Relaxed structures from a DFT study of these cases:
- dicarbonyl(cyclopentadienyl)(ethyl)ruthenium adsorbed on β-Si3N4(0001) with 6.0 OH and 6.0 NH per nm²
- the reaction O-H* + RuCpEt(CO)2 → O-Ru(C5H5)(CO)2* + C2H6 (RuCpEt(CO)2 = dicarbonyl(cyclopentadienyl)(ethyl)ruthenium) on β-Si3N4(0001) with 6.0 OH and 6.0 NH per nm²
- the reaction O-H* + RuCpEt(CO)2 → O-RuEt(CO)2* + CpH (RuCpEt(CO)2 = dicarbonyl(cyclopentadienyl)(ethyl)ruthenium) on β-Si3N4(0001) with 6.0 OH and 6.0 NH per nm²
- the reaction RuCpEt(CO)2 → Ru(C5H5)Et(CO)* + CO (RuCpEt(CO)2 = dicarbonyl(cyclopentadienyl)(ethyl)ruthenium) on β-Si3N4(0001) with 6.0 OH and 6.0 NH per nm²

They can include metastable forms and reference structures, such as a clean host or a free molecule. Learned potentials proposed many of the starting structures, and made any amorphous part.

A slab (C9H46N60O11RuSi45), relaxed in r2SCAN+rVV10 with the first 60 atoms held:
172
Lattice="13.1581 0 0 -6.5791 11.3953 0 0 0 30" pbc="T T F"
H 10.907 0.976 6
H 6.859 1.361 6
H 1.971 1.461 6
H 4.328 4.775 6
H 0.28 5.159 6
H 8.55 5.26 6
H -2.251 8.573 6
H 6.859 8.958 6
H 1.971 9.058 6
H 4.546 1.866 6.36
H -0.657 2.727 6.36
H 9.268 3.005 6.359
H -2.033 5.664 6.36
H 5.922 6.525 6.36
H 2.69 6.803 6.359
H 4.546 9.463 6.36
H -0.657 10.323 6.36
H -3.89 10.602 6.359
N 8.772 0 7.197
Si 10.487 0.212 7.197
Si 7.731 1.378 7.197
Si 1.52 2.207 7.197
N -0.203 2.392 7.197
N 4.609 2.426 7.197
N 8.752 2.779 7.197
N 2.193 3.798 7.197
Si 3.908 4.011 7.197
Si 1.152 5.177 7.197
Si 8.099 6.006 7.197
N -1.97 6.225 7.197
N 6.376 6.19 7.197
N 2.173 6.577 7.197
N -4.386 7.597 7.197
Si -2.672 7.809 7.197
Si 7.731 8.975 7.197
Si 1.52 9.804 7.197
N -0.203 9.989 7.197
N 4.609 10.023 7.197
N -4.406 10.375 7.197
N 4.386 0 8.649
N 10.985 1.02 8.649
N 1.97 1.372 8.649
N 6.782 1.406 8.649
Si 5.059 1.591 8.649
Si -1.152 2.42 8.649
Si 9.251 3.586 8.649
N -2.193 3.798 8.649
N 4.406 4.818 8.649
N 0.203 5.205 8.649
N 8.549 5.171 8.649
Si -1.52 5.39 8.649
Si 5.427 6.218 8.649
Si 2.672 7.384 8.649
N 4.386 7.597 8.649
N -2.173 8.617 8.649
N 1.97 8.969 8.649
N 6.782 9.003 8.649
Si 5.059 9.188 8.649
Si -1.152 10.017 8.649
Si -3.908 11.183 8.649
N 8.773 0 10.123
Si 10.494 0.197 10.098
Si 7.741 1.392 10.098
Si 1.503 2.209 10.097
N -0.223 2.396 10.102
N 4.615 2.41 10.103
N 8.766 2.791 10.101
N 2.19 3.797 10.113
Si 3.909 3.998 10.099
Si 1.159 5.189 10.098
Si 8.084 6.009 10.096
N -1.964 6.208 10.101
N 6.358 6.191 10.099
N 2.184 6.589 10.099
N -4.386 7.599 10.118
Si -2.665 7.795 10.099
Si 7.741 8.989 10.099
Si 1.505 9.806 10.098
N -0.221 9.997 10.1
N 4.613 10.004 10.099
N -4.391 10.389 10.1
N 1.94 1.376 11.549
N 8.534 5.182 11.542
N -2.16 8.592 11.55
N 1.943 8.971 11.549
N 6.801 9.03 11.549
N 10.997 0.991 11.552
N 6.803 1.429 11.552
Si 5.082 1.592 11.568
Si -1.166 2.407 11.567
Si 9.245 3.609 11.563
N 4.404 4.794 11.551
N 0.219 5.229 11.55
Si -1.502 5.387 11.567
Si 5.417 6.195 11.566
Si 2.668 7.4 11.561
Si 5.081 9.173 11.558
Si -1.166 10.004 11.562
Si -3.915 11.203 11.564
N 4.387 0.005 11.668
N -2.193 3.798 11.66
N 4.387 7.59 11.655
N 6.426 6.202 12.944
Si 10.478 0.208 13.011
Si 7.738 1.359 13.016
Si 1.53 2.221 13.014
N -0.175 2.419 12.978
N 4.581 2.452 12.984
N 8.759 2.735 12.971
Si 3.889 4.024 13.02
Si 1.153 5.161 13.015
Si 8.117 6.027 13.005
N -2.007 6.242 12.974
N 2.181 6.536 12.97
Si -2.684 7.817 13.018
Si 7.728 8.956 13.019
Si 1.536 9.812 13.013
N -0.166 10.018 12.968
N 4.559 10.023 12.96
N -4.399 10.332 12.97
N 2.19 3.798 13.119
N -4.38 7.606 13.142
N 2.198 11.392 13.157
H 4.097 1.831 13.633
H 9.524 2.666 13.642
H -0.486 3.127 13.646
H -2.457 5.619 13.647
H 2.947 6.454 13.637
H 4.102 9.399 13.624
H -3.627 10.234 13.628
H -0.47 10.739 13.622
H 6.04 6.747 13.709
H 1.88 0.438 14.227
H 11.854 1.4 14.23
H 6.02 1.952 14.228
H 8.453 4.261 14.236
H -1.304 8.999 14.232
H 6.022 9.568 14.237
O 10.957 1.036 14.33
O 6.741 1.304 14.312
O 2.062 1.389 14.315
O 4.275 4.893 14.345
O 0.203 5.115 14.335
O 8.649 5.208 14.308
H -0.55 5.722 14.295
H 1.863 8.039 14.257
O -2.22 8.691 14.319
O 6.756 8.939 14.328
O 2.051 8.989 14.328
H 5.179 4.849 14.675
O 10.892 3.776 15.512
H 2.731 11.336 16.011
O 6.531 4.065 16.105
C 10.083 3.345 16.218
C 7.445 3.545 16.592
H 6.828 0.437 16.863
C 9.04 0.334 16.978
Ru 8.828 2.595 17.344
C 7.729 0.592 17.434
H 11.023 0.636 17.981
C 9.948 0.714 18.02
H 8.881 5.167 18.243
H -1.848 4.621 18.31
C 9.207 4.231 18.697
C 7.809 1.129 18.76
C 9.184 1.184 19.117
C -2.503 4.345 19.139
H 6.976 1.411 19.385
H 8.549 4.036 19.548
H 11.042 3.412 19.556
H -2.391 5.116 19.91
H 9.578 1.558 20.048

A slab (C7H40N60O11RuSi45), relaxed in r2SCAN+rVV10 with the first 60 atoms held:
164
Lattice="13.1581 0 0 -6.5791 11.3953 0 0 0 30" pbc="T T F"
H 10.907 0.976 6
H 6.859 1.361 6
H 1.971 1.461 6
H 4.328 4.775 6
H 0.28 5.159 6
H 8.55 5.26 6
H -2.251 8.573 6
H 6.859 8.958 6
H 1.971 9.058 6
H 4.546 1.866 6.36
H -0.657 2.727 6.36
H 9.269 3.005 6.359
H -2.033 5.664 6.36
H 5.922 6.525 6.36
H 2.689 6.803 6.359
H 4.546 9.463 6.36
H -0.657 10.323 6.36
H -3.89 10.602 6.359
N 8.772 0 7.197
Si 10.487 0.212 7.197
Si 7.731 1.379 7.197
Si 1.52 2.207 7.197
N -0.203 2.392 7.197
N 4.609 2.426 7.197
N 8.752 2.779 7.197
N 2.193 3.798 7.197
Si 3.908 4.011 7.197
Si 1.152 5.177 7.197
Si 8.099 6.006 7.197
N -1.97 6.225 7.197
N 6.376 6.191 7.197
N 2.173 6.577 7.197
N -4.386 7.597 7.197
Si -2.672 7.809 7.197
Si 7.731 8.975 7.197
Si 1.52 9.804 7.197
N -0.203 9.989 7.197
N 4.609 10.023 7.197
N -4.406 10.375 7.197
N 4.386 0 8.649
N 10.985 1.02 8.649
N 1.97 1.372 8.649
N 6.783 1.406 8.649
Si 5.059 1.591 8.649
Si -1.152 2.42 8.649
Si 9.251 3.586 8.649
N -2.193 3.799 8.649
N 4.406 4.818 8.649
N 0.203 5.205 8.649
N 8.549 5.171 8.649
Si -1.52 5.389 8.649
Si 5.427 6.218 8.649
Si 2.672 7.384 8.649
N 4.386 7.597 8.649
N -2.173 8.617 8.649
N 1.97 8.969 8.649
N 6.782 9.003 8.649
Si 5.059 9.188 8.649
Si -1.152 10.017 8.649
Si -3.908 11.183 8.649
N 8.772 0.001 10.124
Si 10.494 0.199 10.098
Si 7.74 1.393 10.099
Si 1.51 2.213 10.102
N -0.218 2.397 10.102
N 4.617 2.415 10.095
N 8.769 2.791 10.101
N 2.194 3.805 10.117
Si 3.913 3.999 10.095
Si 1.159 5.191 10.098
Si 8.085 6.006 10.098
N -1.965 6.208 10.1
N 6.359 6.191 10.098
N 2.181 6.593 10.1
N -4.384 7.593 10.12
Si -2.665 7.797 10.102
Si 7.737 8.981 10.097
Si 1.502 9.807 10.098
N -0.223 9.993 10.101
N 4.612 10.004 10.099
N -4.396 10.383 10.098
N 1.964 1.396 11.549
N 4.419 4.794 11.545
N 6.787 8.971 11.539
N 4.385 0.009 11.639
N 11.001 0.991 11.551
N 6.8 1.436 11.551
Si 5.075 1.589 11.555
Si -1.154 2.402 11.57
Si 9.25 3.604 11.566
N 0.218 5.229 11.551
N 8.522 5.173 11.552
Si -1.505 5.389 11.565
Si 5.415 6.206 11.559
Si 2.658 7.404 11.563
N -2.17 8.598 11.555
N 1.937 8.975 11.553
Si 5.077 9.172 11.555
Si -1.176 10.01 11.561
Si -3.922 11.205 11.56
N -2.187 3.795 11.669
N 4.377 7.591 11.661
N -4.449 10.345 12.925
Si 10.469 0.213 13.012
Si 7.729 1.363 13.018
Si 1.558 2.2 13.04
N -0.158 2.415 12.988
N 4.566 2.438 12.971
N 8.765 2.732 12.974
Si 3.893 4.019 13.007
Si 1.153 5.16 13.014
Si 8.118 6.022 13.016
N -2.025 6.248 12.963
N 6.411 6.221 12.969
N 2.173 6.541 12.977
Si -2.694 7.838 13.031
Si 7.732 8.972 13.009
Si 1.526 9.817 13.017
N -0.176 10.026 12.969
N 4.561 10.028 12.964
N 2.195 3.809 13.146
N 8.769 0.001 13.154
N -4.392 7.606 13.158
H 4.028 1.815 13.582
H 9.54 2.632 13.63
H -0.456 3.161 13.618
H -2.484 5.627 13.628
H 2.953 6.436 13.627
H 6.108 6.945 13.621
H 4.083 9.405 13.615
H -0.485 10.743 13.625
H -4.391 10.949 13.748
H 11.847 1.427 14.173
H 5.97 1.944 14.156
H 8.456 4.233 14.226
H 5.288 5.208 14.192
H 1.868 8.029 14.223
H -1.262 8.966 14.213
H 6.005 9.587 14.181
O 10.948 1.075 14.31
O 2.146 1.327 14.25
O 6.727 1.345 14.311
O 4.376 4.887 14.304
O 0.172 5.114 14.324
O 8.63 5.184 14.321
H -0.561 5.747 14.25
O 2.041 8.981 14.322
O 6.753 8.979 14.325
O -2.166 8.635 14.353
H -3.108 10.354 15.555
Ru 1.954 1.505 16.302
C 0.208 2.148 16.341
C -3.504 10.869 16.422
O -0.851 2.56 16.501
C 2.522 3.282 16.48
H -5.57 10.041 16.534
O 2.838 4.341 16.779
C -4.824 10.717 16.925
H 4.785 0.753 17.055
C 3.764 0.435 17.196
C 1.626 0.204 18.047
C 2.858 0.899 18.213
H 0.751 0.314 18.67
H 3.084 1.614 18.988

A slab (C7H40N60O11RuSi45), relaxed in r2SCAN+rVV10 with the first 60 atoms held:
164
Lattice="13.1581 0 0 -6.5791 11.3953 0 0 0 30" pbc="T T F"
H 10.907 0.976 6
H 6.859 1.361 6
H 1.971 1.461 6
H 4.328 4.775 6
H 0.28 5.159 6
H 8.55 5.26 6
H -2.251 8.573 6
H 6.859 8.958 6
H 1.971 9.058 6
H 4.546 1.866 6.36
H -0.657 2.727 6.36
H 9.268 3.005 6.359
H -2.033 5.664 6.36
H 5.922 6.525 6.36
H 2.69 6.803 6.359
H 4.546 9.463 6.36
H -0.657 10.323 6.36
H -3.89 10.602 6.359
N 8.772 0 7.197
Si 10.487 0.212 7.197
Si 7.731 1.378 7.197
Si 1.52 2.207 7.197
N -0.203 2.392 7.197
N 4.609 2.426 7.197
N 8.752 2.779 7.197
N 2.193 3.798 7.197
Si 3.908 4.011 7.197
Si 1.152 5.177 7.197
Si 8.099 6.006 7.197
N -1.97 6.225 7.197
N 6.376 6.19 7.197
N 2.173 6.577 7.197
N -4.386 7.597 7.197
Si -2.672 7.809 7.197
Si 7.731 8.975 7.197
Si 1.52 9.804 7.197
N -0.203 9.989 7.197
N 4.609 10.023 7.197
N -4.406 10.375 7.197
N 4.386 0 8.649
N 10.985 1.02 8.649
N 1.97 1.372 8.649
N 6.782 1.406 8.649
Si 5.059 1.591 8.649
Si -1.152 2.42 8.649
Si 9.251 3.586 8.649
N -2.193 3.798 8.649
N 4.406 4.818 8.649
N 0.203 5.205 8.649
N 8.549 5.171 8.649
Si -1.52 5.39 8.649
Si 5.427 6.218 8.649
Si 2.672 7.384 8.649
N 4.386 7.597 8.649
N -2.173 8.617 8.649
N 1.97 8.969 8.649
N 6.782 9.003 8.649
Si 5.059 9.188 8.649
Si -1.152 10.017 8.649
Si -3.908 11.183 8.649
N 8.772 0.001 10.124
Si 10.494 0.199 10.099
Si 7.74 1.393 10.099
Si 1.51 2.213 10.102
N -0.219 2.397 10.102
N 4.616 2.415 10.094
N 8.768 2.791 10.101
N 2.193 3.805 10.117
Si 3.913 3.999 10.096
Si 1.159 5.191 10.098
Si 8.085 6.006 10.098
N -1.965 6.208 10.1
N 6.359 6.192 10.098
N 2.182 6.593 10.101
N -4.384 7.593 10.119
Si -2.666 7.797 10.101
Si 7.736 8.981 10.098
Si 1.502 9.807 10.098
N -0.222 9.993 10.101
N 4.612 10.004 10.1
N -4.397 10.383 10.099
N 1.963 1.396 11.549
N 4.42 4.794 11.546
N 6.788 8.971 11.541
N 4.384 0.007 11.64
N 10.999 0.993 11.552
N 6.799 1.436 11.55
Si 5.074 1.587 11.553
Si -1.154 2.402 11.571
Si 9.249 3.603 11.565
N 0.218 5.229 11.55
N 8.521 5.172 11.552
Si -1.505 5.388 11.564
Si 5.415 6.207 11.56
Si 2.658 7.405 11.565
N -2.17 8.597 11.555
N 1.937 8.976 11.553
Si 5.078 9.175 11.558
Si -1.176 10.009 11.561
Si -3.923 11.204 11.561
N -2.187 3.795 11.669
N 4.377 7.593 11.664
N -4.449 10.344 12.927
Si 10.468 0.217 13.013
Si 7.727 1.364 13.018
Si 1.557 2.201 13.039
N -0.158 2.415 12.988
N 4.565 2.436 12.97
N 8.763 2.733 12.974
Si 3.894 4.019 13.008
Si 1.151 5.16 13.013
Si 8.118 6.021 13.016
N -2.025 6.247 12.962
N 6.41 6.221 12.971
N 2.17 6.541 12.978
Si -2.694 7.836 13.03
Si 7.732 8.971 13.012
Si 1.528 9.818 13.018
N -0.176 10.024 12.969
N 4.563 10.033 12.965
N 2.196 3.809 13.146
N 8.767 0.003 13.156
N -4.391 7.604 13.156
H 4.019 1.813 13.574
H 9.54 2.63 13.628
H -0.456 3.158 13.621
H -2.487 5.626 13.626
H 2.947 6.44 13.631
H 6.111 6.947 13.622
H 4.096 9.41 13.624
H -0.486 10.739 13.626
H -4.391 10.943 13.753
H 5.957 1.95 14.123
O 2.144 1.325 14.248
H 11.844 1.423 14.192
H 8.455 4.231 14.223
H 5.295 5.209 14.18
H -0.569 5.745 14.237
H 1.865 8.032 14.231
H -1.253 8.952 14.21
H 6.023 9.591 14.216
O 10.938 1.084 14.312
O 6.716 1.357 14.306
O 4.387 4.88 14.305
O 0.165 5.112 14.319
O 8.63 5.182 14.32
O 2.041 8.983 14.324
O 6.762 8.968 14.331
O -2.161 8.631 14.351
H -2.871 10.482 15.467
Ru 2.163 1.578 16.298
C 2.419 3.432 16.368
C -3.117 11.054 16.353
H 5.15 1.114 16.501
C 0.336 1.893 16.503
O 2.561 4.544 16.597
O -0.764 2.087 16.763
C 4.205 0.75 16.876
H -5.025 10.096 16.975
C -4.277 10.857 17.137
C 3.49 1.24 18.02
C 2.316 0.451 18.181
H 3.799 2.05 18.662
H 1.585 0.555 18.967

A slab (C8H46N60O10RuSi45), relaxed in r2SCAN+rVV10 with the first 60 atoms held:
170
Lattice="13.1581 0 0 -6.5791 11.3953 0 0 0 30" pbc="T T F"
H 10.907 0.976 6
H 6.859 1.361 6
H 1.971 1.461 6
H 4.328 4.775 6
H 0.28 5.159 6
H 8.55 5.26 6
H -2.251 8.573 6
H 6.859 8.958 6
H 1.971 9.058 6
H 4.546 1.866 6.36
H -0.657 2.727 6.36
H 9.269 3.005 6.359
H -2.033 5.664 6.36
H 5.922 6.525 6.36
H 2.689 6.803 6.359
H 4.546 9.463 6.36
H -0.657 10.323 6.36
H -3.89 10.602 6.359
N 8.772 0 7.197
Si 10.487 0.212 7.197
Si 7.731 1.379 7.197
Si 1.52 2.207 7.197
N -0.203 2.392 7.197
N 4.609 2.426 7.197
N 8.752 2.779 7.197
N 2.193 3.798 7.197
Si 3.908 4.011 7.197
Si 1.152 5.177 7.197
Si 8.099 6.006 7.197
N -1.97 6.225 7.197
N 6.376 6.191 7.197
N 2.173 6.577 7.197
N -4.386 7.597 7.197
Si -2.672 7.809 7.197
Si 7.731 8.975 7.197
Si 1.52 9.804 7.197
N -0.203 9.989 7.197
N 4.609 10.023 7.197
N -4.406 10.375 7.197
N 4.386 0 8.649
N 10.985 1.02 8.649
N 1.97 1.372 8.649
N 6.783 1.406 8.649
Si 5.059 1.591 8.649
Si -1.152 2.42 8.649
Si 9.251 3.586 8.649
N -2.193 3.799 8.649
N 4.406 4.818 8.649
N 0.203 5.205 8.649
N 8.549 5.171 8.649
Si -1.52 5.389 8.649
Si 5.427 6.218 8.649
Si 2.672 7.384 8.649
N 4.386 7.597 8.649
N -2.173 8.617 8.649
N 1.97 8.969 8.649
N 6.782 9.003 8.649
Si 5.059 9.188 8.649
Si -1.152 10.017 8.649
Si -3.908 11.183 8.649
N 8.769 -0.001 10.113
Si 10.488 0.202 10.097
Si 7.74 1.39 10.098
Si 1.502 2.209 10.094
N -0.222 2.399 10.098
N 4.612 2.407 10.1
N 8.761 2.794 10.098
N 2.193 3.797 10.129
Si 3.915 3.997 10.101
Si 1.164 5.193 10.098
Si 8.084 6.007 10.096
N -1.959 6.21 10.1
N 6.359 6.191 10.099
N 2.19 6.591 10.101
N -4.382 7.594 10.114
Si -2.663 7.796 10.097
Si 7.739 8.979 10.099
Si 1.506 9.805 10.101
N -0.22 9.994 10.098
N 4.618 10.011 10.1
N -4.394 10.384 10.101
N 10.963 1.023 11.537
N 1.938 1.37 11.546
N 6.799 1.431 11.55
N 8.524 5.177 11.546
N -2.159 8.595 11.548
Si 5.081 1.588 11.564
Si -1.178 2.409 11.554
Si 9.243 3.606 11.56
N 4.412 4.791 11.556
N 0.226 5.228 11.552
Si -1.495 5.388 11.562
Si 5.414 6.204 11.563
Si 2.674 7.41 11.566
N 1.946 8.974 11.552
N 6.804 9.002 11.554
Si 5.081 9.194 11.567
Si -1.153 10.003 11.567
Si -3.907 11.196 11.557
N -2.195 3.808 11.657
N 4.394 7.599 11.656
N -2.192 11.393 11.662
N -0.174 2.435 12.949
N 4.595 10.088 12.925
Si 10.474 0.229 13.012
Si 7.736 1.363 13.015
Si 1.516 2.23 12.99
N 4.564 2.443 12.963
N 8.755 2.746 12.971
Si 3.894 4.015 13.025
Si 1.157 5.164 13.018
Si 8.121 6.019 13.01
N -1.997 6.242 12.975
N 6.415 6.212 12.97
N 2.19 6.527 12.964
Si -2.675 7.818 13.012
Si 7.724 8.946 13.016
Si 1.557 9.818 13.028
N -0.155 10.021 12.966
N -4.398 10.334 12.991
N 8.777 0.011 13.129
N -4.371 7.598 13.126
N 2.191 3.792 13.183
H 9.527 2.65 13.631
H -0.514 3.098 13.643
H -2.481 5.624 13.627
H 2.944 6.471 13.647
H 6.105 6.925 13.631
H -3.594 10.183 13.607
H -0.469 10.717 13.643
H 4.182 1.815 13.669
H 4.684 9.584 13.799
H 1.893 0.308 13.94
O 1.984 1.26 14.233
H 8.46 4.245 14.242
H 5.274 5.191 14.245
H -0.568 5.78 14.211
O 10.908 1.085 14.335
O 6.793 1.308 14.341
O 4.361 4.87 14.336
O 0.169 5.153 14.32
O 8.649 5.195 14.317
H 1.823 8.056 14.302
O -2.246 8.694 14.319
O 6.685 8.887 14.273
H -1.331 9.014 14.284
H 11.854 1.271 14.384
H 6.061 1.937 14.351
O 2.029 8.999 14.351
H 4.132 0.272 14.939
H 7.066 9.011 15.161
C 4.112 0.627 15.983
H 4.668 1.574 16.009
H 0.8 3.911 16.118
Ru 2.108 1.151 16.428
C -4.918 10.793 16.503
O -5.23 9.667 16.628
H -0.717 10.865 16.561
H -2.257 10.023 16.797
C 1.212 3.255 16.872
H 3.369 3.836 16.853
C -1.767 10.996 16.856
C 2.587 3.205 17.246
H -0.578 2.123 17.567
C 0.484 2.305 17.618
H -1.767 11.297 17.906
C 2.728 2.172 18.225
C 1.43 1.599 18.434
H 3.631 1.902 18.749
H 1.199 0.815 19.138

A slab (C4H40N60O11RuSi45), relaxed in r2SCAN+rVV10 with the first 60 atoms held:
161
Lattice="13.1581 0 0 -6.5791 11.3953 0 0 0 30" pbc="T T F"
H 10.907 0.976 6
H 6.859 1.361 6
H 1.971 1.461 6
H 4.328 4.775 6
H 0.28 5.159 6
H 8.55 5.26 6
H -2.251 8.573 6
H 6.859 8.958 6
H 1.971 9.058 6
H 4.546 1.866 6.36
H -0.657 2.727 6.36
H 9.268 3.005 6.359
H -2.033 5.664 6.36
H 5.922 6.525 6.36
H 2.69 6.803 6.359
H 4.546 9.463 6.36
H -0.657 10.323 6.36
H -3.89 10.602 6.359
N 8.772 0 7.197
Si 10.487 0.212 7.197
Si 7.731 1.378 7.197
Si 1.52 2.207 7.197
N -0.203 2.392 7.197
N 4.609 2.426 7.197
N 8.752 2.779 7.197
N 2.193 3.798 7.197
Si 3.908 4.011 7.197
Si 1.152 5.177 7.197
Si 8.099 6.006 7.197
N -1.97 6.225 7.197
N 6.376 6.19 7.197
N 2.173 6.577 7.197
N -4.386 7.597 7.197
Si -2.672 7.809 7.197
Si 7.731 8.975 7.197
Si 1.52 9.804 7.197
N -0.203 9.989 7.197
N 4.609 10.023 7.197
N -4.406 10.375 7.197
N 4.386 0 8.649
N 10.985 1.02 8.649
N 1.97 1.372 8.649
N 6.782 1.406 8.649
Si 5.059 1.591 8.649
Si -1.152 2.42 8.649
Si 9.251 3.586 8.649
N -2.193 3.798 8.649
N 4.406 4.818 8.649
N 0.203 5.205 8.649
N 8.549 5.171 8.649
Si -1.52 5.39 8.649
Si 5.427 6.218 8.649
Si 2.672 7.384 8.649
N 4.386 7.597 8.649
N -2.173 8.617 8.649
N 1.97 8.969 8.649
N 6.782 9.003 8.649
Si 5.059 9.188 8.649
Si -1.152 10.017 8.649
Si -3.908 11.183 8.649
N 8.772 0 10.123
Si 10.493 0.198 10.098
Si 7.74 1.391 10.098
Si 1.51 2.212 10.101
N -0.218 2.397 10.1
N 4.615 2.411 10.098
N 8.768 2.79 10.1
N 2.193 3.803 10.117
Si 3.913 3.998 10.096
Si 1.159 5.19 10.097
Si 8.085 6.007 10.099
N -1.967 6.207 10.099
N 6.358 6.193 10.099
N 2.184 6.591 10.1
N -4.384 7.595 10.119
Si -2.665 7.797 10.101
Si 7.739 8.983 10.097
Si 1.501 9.807 10.098
N -0.223 9.995 10.102
N 4.612 10.004 10.099
N -4.399 10.388 10.098
N 11 0.992 11.55
N 4.418 4.793 11.547
N 0.216 5.23 11.549
N 6.793 8.991 11.541
N 1.959 1.389 11.553
N 6.8 1.432 11.551
Si 5.077 1.585 11.559
Si -1.161 2.406 11.562
Si 9.246 3.603 11.564
N 8.518 5.17 11.551
Si -1.506 5.391 11.566
Si 5.416 6.204 11.562
Si 2.661 7.406 11.562
N -2.163 8.59 11.553
N 1.94 8.975 11.551
Si 5.079 9.177 11.559
Si -1.172 10.003 11.566
Si -3.921 11.201 11.563
N 4.383 0.004 11.656
N -2.191 3.799 11.664
N 4.381 7.593 11.662
N -4.434 10.32 12.92
Si 10.473 0.216 13.015
Si 7.733 1.359 13.018
Si 1.544 2.201 13.03
N -0.167 2.424 12.977
N 4.565 2.443 12.97
N 8.765 2.729 12.97
Si 3.887 4.021 13.006
Si 1.152 5.161 13.009
Si 8.113 6.01 13.021
N -2.017 6.248 12.969
N 6.406 6.211 12.975
N 2.174 6.538 12.972
Si -2.698 7.832 13.029
Si 7.729 8.954 13.011
Si 1.532 9.816 13.018
N -0.169 10.021 12.969
N 4.564 10.032 12.965
N 2.19 3.804 13.131
N 8.775 -0.001 13.154
N 8.764 7.589 13.151
H 4.085 1.817 13.617
H 9.535 2.638 13.632
H -0.458 3.175 13.603
H -2.478 5.627 13.634
H 2.949 6.441 13.628
H 6.108 6.935 13.629
H 4.098 9.41 13.625
H -0.484 10.723 13.638
H -3.965 10.59 13.775
H 11.857 1.445 14.142
H 6.011 1.967 14.206
H 8.45 4.225 14.246
H 5.261 5.207 14.225
H 1.865 8.031 14.234
H 6.023 9.572 14.221
O 10.966 1.082 14.308
O 6.743 1.336 14.317
O 2.046 1.376 14.329
O 4.348 4.884 14.316
O 0.182 5.109 14.325
O 8.631 5.175 14.324
H -0.554 5.74 14.265
O -2.218 8.661 14.346
O 6.753 8.939 14.324
H -1.304 8.973 14.264
O 2.052 8.98 14.321
H 2.701 3.573 15.876
Ru 1.373 1.437 16.181
C -0.117 2.405 16.442
O -1.057 3.052 16.597
C 2.635 2.953 16.773
H 3.562 2.367 16.873
C 1.104 0.876 17.921
H 1.412 4.328 17.894
C 2.343 3.77 18.001
H 3.142 4.504 18.153
H 2.279 3.161 18.903
O 0.956 0.484 18.992
